Relaxed point defects in Mg2Ir5GeB2 (P4/mbm)

Each is one defect in a periodic cell, named by the atoms that it adds and removes. Nearby atoms may have rearranged, and its site needn't be the most stable one. Unless it was free, the lattice is the bulk crystal's, which may come from another functional.

One interstitial H atom (B12Ge6HIr30Mg12), relaxed in r2SCAN with the lattice free:
61
Lattice="0 0 8.7716 9.4138 0.0033 0 0.0033 9.424 0" pbc="T T T"
Ir 7.435 0.685 1.452
Ir 0.71 1.988 1.452
Ir 5.403 2.692 1.452
Ir 2.712 3.974 1.452
Ir 0.019 4.691 1.452
Ir 6.733 5.396 1.452
H 2.687 5.7 1.452
Ir 4.05 6.735 1.452
Ir 8.759 7.406 1.452
Ir 2.044 8.751 1.452
Ir 4.753 9.407 1.452
B 5.913 1.169 2.916
Mg 3.086 1.622 2.922
Mg 7.789 3.05 2.915
B 1.186 3.512 2.929
Ge 4.757 4.688 2.935
B 8.26 5.883 2.917
Mg 6.395 7.773 2.92
B 3.551 8.253 2.93
Ge 0.025 9.416 2.914
Mg 1.581 6.431 2.973
Ir 7.435 0.675 4.377
Ir 0.708 1.997 4.382
Ir 5.415 2.685 4.379
Ir 2.726 4.015 4.371
Ir 0.023 4.7 4.377
Ir 6.74 5.39 4.379
Ir 4.044 6.709 4.37
Ir 8.753 7.41 4.382
Ir 2.035 8.742 4.384
Ir 4.741 9.409 4.379
B 5.917 1.166 5.838
Mg 3.092 1.648 5.838
Mg 7.789 3.054 5.838
B 1.208 3.522 5.838
Ge 4.731 4.701 5.838
B 8.262 5.885 5.838
Mg 1.686 6.34 5.838
Mg 6.372 7.758 5.838
B 3.562 8.23 5.838
Ge 0.022 9.414 5.838
Ir 7.435 0.675 7.298
Ir 0.708 1.997 7.294
Ir 5.415 2.685 7.297
Ir 2.726 4.015 7.305
Ir 0.023 4.7 7.299
Ir 6.74 5.39 7.297
Ir 4.044 6.709 7.305
Ir 8.753 7.41 7.293
Ir 2.035 8.742 7.292
Ir 4.741 9.409 7.296
B 1.186 3.512 8.747
Ge 4.757 4.688 8.741
Mg 1.581 6.431 8.702
B 3.551 8.253 8.746
B 5.913 1.169 8.759
Mg 3.086 1.622 8.753
Mg 7.789 3.05 8.76
B 8.26 5.883 8.759
Mg 6.395 7.773 8.755
Ge 0.025 9.416 8.761
